Relaxed crystal structures

Ba8Sr23MgO32 (Pmmm), relaxed in PBE0:
{"group": "Pmmm", "cell": {"a": 10.482, "b": 10.486, "c": 10.509}, "sites": [["Ba", "4y", 0.25, 0.2508, 0], ["Ba", "4z", 0.2531, 0.254, 0.5], ["Sr", "1a", 0, 0, 0], ["Sr", "1b", 0.5, 0, 0], ["Sr", "1c", 0, 0, 0.5], ["Sr", "1d", 0.5, 0, 0.5], ["Sr", "1e", 0, 0.5, 0], ["Sr", "1f", 0.5, 0.5, 0], ["Sr", "1g", 0, 0.5, 0.5], ["Sr", "4u", 0, 0.2503, 0.2506], ["Sr", "4v", 0.5, 0.2591, 0.2519], ["Sr", "4w", 0.2517, 0, 0.2503], ["Sr", "4x", 0.2519, 0.5, 0.2533], ["Mg", "1h", 0.5, 0.5, 0.5], ["O", "2i", 0.2521, 0, 0], ["O", "2j", 0.2585, 0, 0.5], ["O", "2k", 0.2504, 0.5, 0], ["O", "2l", 0.2489, 0.5, 0.5], ["O", "2m", 0, 0.2489, 0], ["O", "2n", 0, 0.2502, 0.5], ["O", "2o", 0.5, 0.2506, 0], ["O", "2p", 0.5, 0.3, 0.5], ["O", "2q", 0, 0, 0.2517], ["O", "2r", 0, 0.5, 0.2505], ["O", "2s", 0.5, 0, 0.2585], ["O", "2t", 0.5, 0.5, 0.2483], ["O", "8A", 0.2508, 0.2498, 0.2507]]}

Ba8Sr23IrO32 (Pmmm), relaxed in PBE0:
{"group": "Pmmm", "cell": {"a": 10.46, "b": 10.506, "c": 10.559}, "sites": [["Ba", "4y", 0.2517, 0.2498, 0], ["Ba", "4z", 0.2542, 0.2509, 0.5], ["Sr", "1a", 0, 0, 0], ["Sr", "1b", 0.5, 0, 0], ["Sr", "1c", 0, 0, 0.5], ["Sr", "1d", 0.5, 0, 0.5], ["Sr", "1e", 0, 0.5, 0], ["Sr", "1f", 0.5, 0.5, 0], ["Sr", "1g", 0, 0.5, 0.5], ["Sr", "4u", 0, 0.2522, 0.2498], ["Sr", "4v", 0.5, 0.2531, 0.2543], ["Sr", "4w", 0.2508, 0, 0.2497], ["Sr", "4x", 0.2611, 0.5, 0.249], ["Ir", "1h", 0.5, 0.5, 0.5], ["O", "2i", 0.2475, 0, 0], ["O", "2j", 0.2473, 0, 0.5], ["O", "2k", 0.2468, 0.5, 0], ["O", "2l", 0.3035, 0.5, 0.5], ["O", "2m", 0, 0.2519, 0], ["O", "2n", 0, 0.2599, 0.5], ["O", "2o", 0.5, 0.2474, 0], ["O", "2p", 0.5, 0.2334, 0.5], ["O", "2q", 0, 0, 0.2518], ["O", "2r", 0, 0.5, 0.2603], ["O", "2s", 0.5, 0, 0.2487], ["O", "2t", 0.5, 0.5, 0.231], ["O", "8A", 0.2498, 0.2519, 0.2514]]}

Ba8Sr23CdO32 (P4/mmm), no spin, relaxed in PBE0:
{"group": "P4/mmm", "cell": {"a": 10.496, "c": 10.508}, "sites": [["Ba", "4j", 0.2503, 0.2503, 0], ["Ba", "4k", 0.2519, 0.2519, 0.5], ["Sr", "1a", 0, 0, 0], ["Sr", "1b", 0, 0, 0.5], ["Sr", "1c", 0.5, 0.5, 0], ["Sr", "2e", 0, 0.5, 0.5], ["Sr", "2f", 0, 0.5, 0], ["Sr", "8s", 0.2506, 0, 0.2502], ["Sr", "8t", 0.2534, 0.5, 0.2527], ["Cd", "1d", 0.5, 0.5, 0.5], ["O", "2g", 0, 0, 0.2508], ["O", "2h", 0.5, 0.5, 0.2525], ["O", "4i", 0, 0.5, 0.2525], ["O", "4l", 0.2505, 0, 0], ["O", "4m", 0.2523, 0, 0.5], ["O", "4n", 0.2516, 0.5, 0], ["O", "4o", 0.2576, 0.5, 0.5], ["O", "8r", 0.2503, 0.2503, 0.2503]]}

Ba8Sr23ZrO32 (P4/mmm), relaxed in PBE0:
{"group": "P4/mmm", "cell": {"a": 10.479, "c": 10.471}, "sites": [["Ba", "4j", 0.2496, 0.2496, 0], ["Ba", "4k", 0.2503, 0.2503, 0.5], ["Sr", "1a", 0, 0, 0], ["Sr", "1b", 0, 0, 0.5], ["Sr", "1c", 0.5, 0.5, 0], ["Sr", "2e", 0, 0.5, 0.5], ["Sr", "2f", 0, 0.5, 0], ["Sr", "8s", 0.2504, 0, 0.2491], ["Sr", "8t", 0.2525, 0.5, 0.2508], ["Zr", "1d", 0.5, 0.5, 0.5], ["O", "2g", 0, 0, 0.2518], ["O", "2h", 0.5, 0.5, 0.2857], ["O", "4i", 0, 0.5, 0.2558], ["O", "4l", 0.2519, 0, 0], ["O", "4m", 0.256, 0, 0.5], ["O", "4n", 0.2561, 0.5, 0], ["O", "4o", 0.2939, 0.5, 0.5], ["O", "8r", 0.2519, 0.2519, 0.2514]]}

Ba8Sr23VO32 (P4/mmm), relaxed in r2SCAN:
{"group": "P4/mmm", "cell": {"a": 10.493, "c": 10.506}, "sites": [["Ba", "4j", 0.2505, 0.2505, 0], ["Ba", "4k", 0.2532, 0.2532, 0.5], ["Sr", "1a", 0, 0, 0], ["Sr", "1b", 0, 0, 0.5], ["Sr", "1c", 0.5, 0.5, 0], ["Sr", "2e", 0, 0.5, 0.5], ["Sr", "2f", 0, 0.5, 0], ["Sr", "8s", 0.251, 0, 0.2502], ["Sr", "8t", 0.2558, 0.5, 0.2546], ["V", "1d", 0.5, 0.5, 0.5], ["O", "2g", 0, 0, 0.2515], ["O", "2h", 0.5, 0.5, 0.2593], ["O", "4i", 0, 0.5, 0.2547], ["O", "4l", 0.251, 0, 0], ["O", "4m", 0.2547, 0, 0.5], ["O", "4n", 0.2529, 0.5, 0], ["O", "4o", 0.274, 0.5, 0.5], ["O", "8r", 0.2502, 0.2502, 0.2505]]}

Ba8Sr23RuO32 (Pmmm), relaxed in r2SCAN:
{"group": "Pmmm", "cell": {"a": 10.482, "b": 10.537, "c": 10.563}, "sites": [["Ba", "4y", 0.2518, 0.2492, 0], ["Ba", "4z", 0.2544, 0.2511, 0.5], ["Sr", "1a", 0, 0, 0], ["Sr", "1b", 0.5, 0, 0], ["Sr", "1c", 0, 0, 0.5], ["Sr", "1d", 0.5, 0, 0.5], ["Sr", "1e", 0, 0.5, 0], ["Sr", "1f", 0.5, 0.5, 0], ["Sr", "1g", 0, 0.5, 0.5], ["Sr", "4u", 0, 0.2514, 0.2499], ["Sr", "4v", 0.5, 0.2533, 0.2547], ["Sr", "4w", 0.2511, 0, 0.2501], ["Sr", "4x", 0.2589, 0.5, 0.2474], ["Ru", "1h", 0.5, 0.5, 0.5], ["O", "2i", 0.2476, 0, 0], ["O", "2j", 0.2469, 0, 0.5], ["O", "2k", 0.2472, 0.5, 0], ["O", "2l", 0.3037, 0.5, 0.5], ["O", "2m", 0, 0.252, 0], ["O", "2n", 0, 0.2593, 0.5], ["O", "2o", 0.5, 0.2482, 0], ["O", "2p", 0.5, 0.232, 0.5], ["O", "2q", 0, 0, 0.2514], ["O", "2r", 0, 0.5, 0.2591], ["O", "2s", 0.5, 0, 0.248], ["O", "2t", 0.5, 0.5, 0.2336], ["O", "8A", 0.2494, 0.2521, 0.2511]]}

Ba8Sr23LuO32 (P4/mmm), relaxed in r2SCAN:
{"group": "P4/mmm", "cell": {"a": 10.508, "c": 10.506}, "sites": [["Ba", "4j", 0.2498, 0.2498, 0], ["Ba", "4k", 0.2503, 0.2503, 0.5], ["Sr", "1a", 0, 0, 0], ["Sr", "1b", 0, 0, 0.5], ["Sr", "1c", 0.5, 0.5, 0], ["Sr", "2e", 0, 0.5, 0.5], ["Sr", "2f", 0, 0.5, 0], ["Sr", "8s", 0.2504, 0, 0.2495], ["Sr", "8t", 0.2526, 0.5, 0.2516], ["Lu", "1d", 0.5, 0.5, 0.5], ["O", "2g", 0, 0, 0.2516], ["O", "2h", 0.5, 0.5, 0.2719], ["O", "4i", 0, 0.5, 0.2545], ["O", "4l", 0.2515, 0, 0], ["O", "4m", 0.2552, 0, 0.5], ["O", "4n", 0.2545, 0.5, 0], ["O", "4o", 0.2803, 0.5, 0.5], ["O", "8r", 0.2508, 0.2508, 0.2507]]}

Ba8Sr23NiO32 (Pmmm), relaxed in r2SCAN:
{"group": "Pmmm", "cell": {"a": 10.494, "b": 10.497, "c": 10.53}, "sites": [["Ba", "4y", 0.2511, 0.2497, 0], ["Ba", "4z", 0.2547, 0.254, 0.5], ["Sr", "1a", 0, 0, 0], ["Sr", "1b", 0.5, 0, 0], ["Sr", "1c", 0, 0, 0.5], ["Sr", "1d", 0.5, 0, 0.5], ["Sr", "1e", 0, 0.5, 0], ["Sr", "1f", 0.5, 0.5, 0], ["Sr", "1g", 0, 0.5, 0.5], ["Sr", "4u", 0, 0.2515, 0.2501], ["Sr", "4v", 0.5, 0.2525, 0.2541], ["Sr", "4w", 0.2506, 0, 0.2508], ["Sr", "4x", 0.2601, 0.5, 0.2514], ["Ni", "1h", 0.5, 0.5, 0.5], ["O", "2i", 0.2485, 0, 0], ["O", "2j", 0.2493, 0, 0.5], ["O", "2k", 0.2498, 0.5, 0], ["O", "2l", 0.3074, 0.5, 0.5], ["O", "2m", 0, 0.2522, 0], ["O", "2n", 0, 0.2591, 0.5], ["O", "2o", 0.5, 0.25, 0], ["O", "2p", 0.5, 0.2416, 0.5], ["O", "2q", 0, 0, 0.2515], ["O", "2r", 0, 0.5, 0.2595], ["O", "2s", 0.5, 0, 0.2496], ["O", "2t", 0.5, 0.5, 0.243], ["O", "8A", 0.2498, 0.2513, 0.2509]]}

Ba8Sr23TiO32 (Pmmm), relaxed in PBE0:
{"group": "Pmmm", "cell": {"a": 10.481, "b": 10.482, "c": 10.5}, "sites": [["Ba", "4u", 0, 0.2509, 0.2497], ["Ba", "4v", 0.5, 0.2538, 0.2527], ["Sr", "1a", 0, 0, 0], ["Sr", "1b", 0.5, 0, 0], ["Sr", "1c", 0, 0, 0.5], ["Sr", "1d", 0.5, 0, 0.5], ["Sr", "1e", 0, 0.5, 0], ["Sr", "1f", 0.5, 0.5, 0], ["Sr", "1g", 0, 0.5, 0.5], ["Sr", "4w", 0.2505, 0, 0.2509], ["Sr", "4x", 0.256, 0.5, 0.253], ["Sr", "4y", 0.2508, 0.2507, 0], ["Sr", "4z", 0.2533, 0.256, 0.5], ["Ti", "1h", 0.5, 0.5, 0.5], ["O", "2i", 0.2507, 0, 0], ["O", "2j", 0.2562, 0, 0.5], ["O", "2k", 0.2502, 0.5, 0], ["O", "2l", 0.2676, 0.5, 0.5], ["O", "2m", 0, 0.2501, 0], ["O", "2n", 0, 0.2544, 0.5], ["O", "2o", 0.5, 0.2497, 0], ["O", "2p", 0.5, 0.2842, 0.5], ["O", "2q", 0, 0, 0.2527], ["O", "2r", 0, 0.5, 0.255], ["O", "2s", 0.5, 0, 0.2566], ["O", "2t", 0.5, 0.5, 0.2472], ["O", "8A", 0.2504, 0.2497, 0.251]]}

Ba8Sr23MnO32 (Pmmm), relaxed in PBE0:
{"group": "Pmmm", "cell": {"a": 10.479, "b": 10.498, "c": 10.523}, "sites": [["Ba", "4y", 0.2509, 0.2498, 0], ["Ba", "4z", 0.2542, 0.2524, 0.5], ["Sr", "1a", 0, 0, 0], ["Sr", "1b", 0.5, 0, 0], ["Sr", "1c", 0, 0, 0.5], ["Sr", "1d", 0.5, 0, 0.5], ["Sr", "1e", 0, 0.5, 0], ["Sr", "1f", 0.5, 0.5, 0], ["Sr", "1g", 0, 0.5, 0.5], ["Sr", "4u", 0, 0.2517, 0.2503], ["Sr", "4v", 0.5, 0.2515, 0.253], ["Sr", "4w", 0.2502, 0, 0.2505], ["Sr", "4x", 0.2592, 0.5, 0.2505], ["Mn", "1h", 0.5, 0.5, 0.5], ["O", "2i", 0.2483, 0, 0], ["O", "2j", 0.2487, 0, 0.5], ["O", "2k", 0.2493, 0.5, 0], ["O", "2l", 0.3007, 0.5, 0.5], ["O", "2m", 0, 0.2521, 0], ["O", "2n", 0, 0.2589, 0.5], ["O", "2o", 0.5, 0.2493, 0], ["O", "2p", 0.5, 0.2419, 0.5], ["O", "2q", 0, 0, 0.2516], ["O", "2r", 0, 0.5, 0.2588], ["O", "2s", 0.5, 0, 0.2493], ["O", "2t", 0.5, 0.5, 0.2427], ["O", "8A", 0.2497, 0.2512, 0.2508]]}

Ba8Sr23ScO32 (P4/mmm), relaxed in PBE0:
{"group": "P4/mmm", "cell": {"a": 10.473, "c": 10.481}, "sites": [["Ba", "4j", 0.2501, 0.2501, 0], ["Ba", "4k", 0.2522, 0.2522, 0.5], ["Sr", "1a", 0, 0, 0], ["Sr", "1b", 0, 0, 0.5], ["Sr", "1c", 0.5, 0.5, 0], ["Sr", "2e", 0, 0.5, 0.5], ["Sr", "2f", 0, 0.5, 0], ["Sr", "8s", 0.251, 0, 0.2497], ["Sr", "8t", 0.255, 0.5, 0.2524], ["Sc", "1d", 0.5, 0.5, 0.5], ["O", "2g", 0, 0, 0.2521], ["O", "2h", 0.5, 0.5, 0.2712], ["O", "4i", 0, 0.5, 0.2559], ["O", "4l", 0.2515, 0, 0], ["O", "4m", 0.2564, 0, 0.5], ["O", "4n", 0.2544, 0.5, 0], ["O", "4o", 0.2897, 0.5, 0.5], ["O", "8r", 0.2509, 0.2509, 0.251]]}

Ba8Sr23CaO32 (P4/mmm), relaxed in PBE0:
{"group": "P4/mmm", "cell": {"a": 10.506, "c": 10.509}, "sites": [["Ba", "4j", 0.2502, 0.2502, 0], ["Ba", "4k", 0.251, 0.251, 0.5], ["Sr", "1a", 0, 0, 0], ["Sr", "1b", 0, 0, 0.5], ["Sr", "1c", 0.5, 0.5, 0], ["Sr", "2e", 0, 0.5, 0.5], ["Sr", "2f", 0, 0.5, 0], ["Sr", "8s", 0.2504, 0, 0.2501], ["Sr", "8t", 0.2522, 0.5, 0.2519], ["Ca", "1d", 0.5, 0.5, 0.5], ["O", "2g", 0, 0, 0.2506], ["O", "2h", 0.5, 0.5, 0.2555], ["O", "4i", 0, 0.5, 0.2518], ["O", "4l", 0.2505, 0, 0], ["O", "4m", 0.2519, 0, 0.5], ["O", "4n", 0.2515, 0.5, 0], ["O", "4o", 0.2586, 0.5, 0.5], ["O", "8r", 0.25, 0.25, 0.2501]]}

Ba8Sr23RhO32 (Pmmm), relaxed in PBE0:
{"group": "Pmmm", "cell": {"a": 10.454, "b": 10.455, "c": 10.556}, "sites": [["Ba", "4w", 0.251, 0, 0.2499], ["Ba", "4x", 0.2553, 0.5, 0.2526], ["Sr", "1a", 0, 0, 0], ["Sr", "1b", 0.5, 0, 0], ["Sr", "1c", 0, 0, 0.5], ["Sr", "1d", 0.5, 0, 0.5], ["Sr", "1e", 0, 0.5, 0], ["Sr", "1f", 0.5, 0.5, 0], ["Sr", "1g", 0, 0.5, 0.5], ["Sr", "4u", 0, 0.2507, 0.2517], ["Sr", "4v", 0.5, 0.2582, 0.2516], ["Sr", "4y", 0.2503, 0.2509, 0], ["Sr", "4z", 0.2581, 0.2556, 0.5], ["Rh", "1h", 0.5, 0.5, 0.5], ["O", "2i", 0.2497, 0, 0], ["O", "2j", 0.2563, 0, 0.5], ["O", "2k", 0.2462, 0.5, 0], ["O", "2l", 0.2865, 0.5, 0.5], ["O", "2m", 0, 0.25, 0], ["O", "2n", 0, 0.257, 0.5], ["O", "2o", 0.5, 0.2471, 0], ["O", "2p", 0.5, 0.2761, 0.5], ["O", "2q", 0, 0, 0.2539], ["O", "2r", 0, 0.5, 0.2585], ["O", "2s", 0.5, 0, 0.258], ["O", "2t", 0.5, 0.5, 0.2305], ["O", "8A", 0.2503, 0.2507, 0.2517]]}
